Relaxed structures from a DFT study of the gas-phase addition MoO2Br2 + HCHO → Mo(HCOO)(OH)Br2

They can include metastable forms and fragments. Learned potentials proposed many of the starting structures.

A free molecule (1 C, 2 H and 1 O atoms, singlet), relaxed in ωB97X-D3(BJ):
4
pbc="F F F"
C 0.004 -0.002 0
H 0.861 0.379 -0.605
H 0.14 -1.011 0.458
O -1.005 0.634 0.148

A free molecule (2 Br, 1 C, 2 H, 1 Mo and 3 O atoms, triplet), relaxed in ωB97X-D3(BJ):
9
pbc="F F F"
Mo -0.789 0.297 0.008
Br -2.821 0.478 1.276
Br -1.676 -0.497 -2.062
O -0.138 2.022 -0.02
H 0.665 2.19 -0.538
O 1.312 -0.323 -0.602
C 1.237 -1.146 0.327
H 2.045 -1.86 0.563
O 0.163 -1.161 1.047

A free molecule (2 Br, 1 C, 2 H, 1 Mo and 3 O atoms, singlet), relaxed in ωB97X-D3(BJ):
9
pbc="F F F"
Mo 0.408 0.602 -0.424
Br 1.03 1.384 -2.603
Br -0.585 2.593 0.438
O 1.993 0.138 0.387
H 1.961 -0.172 1.306
O -0.588 -0.655 1.184
C -1.232 -1.17 0.253
H -2.008 -1.939 0.414
O -0.98 -0.781 -0.954

The reactants' complex (2 Br, 1 C, 2 H, 1 Mo and 3 O atoms, singlet), relaxed in ωB97X-D3(BJ):
9
pbc="F F F"
Mo 0.446 -0.625 1.218
Br -1.889 -0.583 1.817
Br 1.358 -2.305 -0.251
O 1.056 0.893 0.912
O 1.135 -1.056 2.659
C -0.522 0.935 -1.596
H -1.035 1.127 -2.562
H 0.148 1.721 -1.19
O -0.697 -0.108 -1.008

An intermediate (2 Br, 1 C, 2 H, 1 Mo and 3 O atoms, singlet), relaxed in ωB97X-D3(BJ):
9
pbc="F F F"
Mo -0.775 -0.412 -0.52
Br -1.96 1.074 -1.954
Br 0.055 -1.948 -2.174
O -0.41 0.814 0.861
O -1.832 -1.407 0.255
C 0.99 0.581 0.936
H 1.561 1.492 0.684
H 1.25 0.221 1.947
O 1.122 -0.416 -0.035
